Relaxed structures: Fm-3m CdF2(110) on Pna21 CdP2(100)

4 cells of CdF2(110) on 3 of CdP2(100), with [001] along [010]; the film is strained by +2.0% and +0.4% in the plane and −1.3% along its normal. The learned potential PET-MAD placed the film on the substrate, for up to three pairs of terminations. DFT then relaxed up to 6 Å on each side of the interface, with the rest of the substrate held and the rest of the film rigid, and the same atoms of each slab alone.

The strained slab of Fm-3m CdF2(110) alone (40 Cd and 80 F atoms), relaxed in r2SCAN+rVV10:
120
Lattice="0 5.4024 0 -15.5102 0 0 0 0 30.24" pbc="T T F"
F -13.997 1.774 6.684
F -10.119 1.774 6.683
F -6.242 1.774 6.684
F -2.364 1.774 6.684
F -13.993 4.644 6.684
F -10.115 4.644 6.684
F -6.238 4.644 6.684
F -2.361 4.644 6.685
Cd -12.056 0.508 6.861
Cd -8.178 0.508 6.86
Cd -4.301 0.508 6.861
Cd -0.424 0.508 6.86
Cd -13.995 3.209 8.496
Cd -10.117 3.209 8.496
Cd -6.24 3.209 8.495
Cd -2.362 3.209 8.496
F -12.057 1.892 8.611
F -8.179 1.892 8.61
F -4.302 1.893 8.611
F -0.424 1.893 8.61
F -12.055 4.525 8.611
F -8.178 4.526 8.61
F -4.3 4.525 8.611
F -0.423 4.525 8.61
F -13.995 1.853 10.43
F -10.118 1.852 10.43
F -6.24 1.853 10.43
F -2.362 1.852 10.43
F -13.995 4.566 10.43
F -10.117 4.566 10.43
F -6.24 4.566 10.43
F -2.362 4.567 10.43
Cd -12.056 0.508 10.468
Cd -8.179 0.508 10.468
Cd -4.301 0.508 10.468
Cd -0.423 0.508 10.468
F -12.056 1.867 12.306
F -8.178 1.867 12.306
F -4.301 1.867 12.306
F -0.423 1.867 12.306
Cd -13.995 3.21 12.306
Cd -10.117 3.21 12.306
Cd -6.24 3.21 12.306
Cd -2.362 3.21 12.306
F -12.056 4.552 12.306
F -8.178 4.552 12.306
F -4.301 4.552 12.306
F -0.423 4.552 12.306
Cd -12.056 0.509 14.182
Cd -8.179 0.509 14.182
Cd -4.301 0.509 14.182
Cd -0.424 0.509 14.182
F -13.995 1.851 14.182
F -10.117 1.851 14.182
F -6.24 1.851 14.182
F -2.362 1.851 14.182
F -13.995 4.569 14.182
F -10.117 4.569 14.182
F -6.24 4.569 14.182
F -2.362 4.569 14.182
F -12.056 1.867 16.058
F -8.178 1.867 16.058
F -4.301 1.867 16.058
F -0.423 1.867 16.058
Cd -13.995 3.21 16.058
Cd -10.117 3.21 16.058
Cd -6.24 3.21 16.058
Cd -2.362 3.21 16.058
F -12.056 4.552 16.058
F -8.178 4.552 16.058
F -4.301 4.552 16.058
F -0.423 4.552 16.058
Cd -12.056 0.509 17.934
Cd -8.179 0.509 17.934
Cd -4.301 0.509 17.934
Cd -0.424 0.509 17.934
F -13.995 1.851 17.934
F -10.117 1.851 17.934
F -6.24 1.851 17.934
F -2.362 1.851 17.934
F -13.995 4.569 17.934
F -10.117 4.569 17.934
F -6.24 4.569 17.934
F -2.362 4.569 17.934
F -12.052 1.864 19.806
F -8.174 1.864 19.806
F -4.297 1.864 19.806
F -0.419 1.864 19.806
Cd -13.992 3.21 19.772
Cd -10.115 3.21 19.772
Cd -6.237 3.21 19.772
Cd -2.36 3.21 19.772
F -12.054 4.554 19.809
F -8.177 4.554 19.809
F -4.299 4.554 19.809
F -0.422 4.554 19.809
F -13.991 1.824 21.629
F -10.113 1.824 21.629
F -6.236 1.824 21.629
F -2.358 1.824 21.629
F -13.991 4.596 21.622
F -10.114 4.596 21.622
F -6.236 4.596 21.622
F -2.358 4.596 21.622
Cd -12.053 0.509 21.758
Cd -8.175 0.509 21.758
Cd -4.298 0.509 21.758
Cd -0.42 0.509 21.758
Cd -13.992 3.213 23.381
Cd -10.115 3.213 23.381
Cd -6.237 3.213 23.381
Cd -2.36 3.213 23.381
F -12.051 1.947 23.567
F -8.174 1.947 23.567
F -4.296 1.947 23.567
F -0.419 1.947 23.567
F -12.059 4.479 23.575
F -8.181 4.479 23.575
F -4.303 4.479 23.575
F -0.426 4.479 23.575
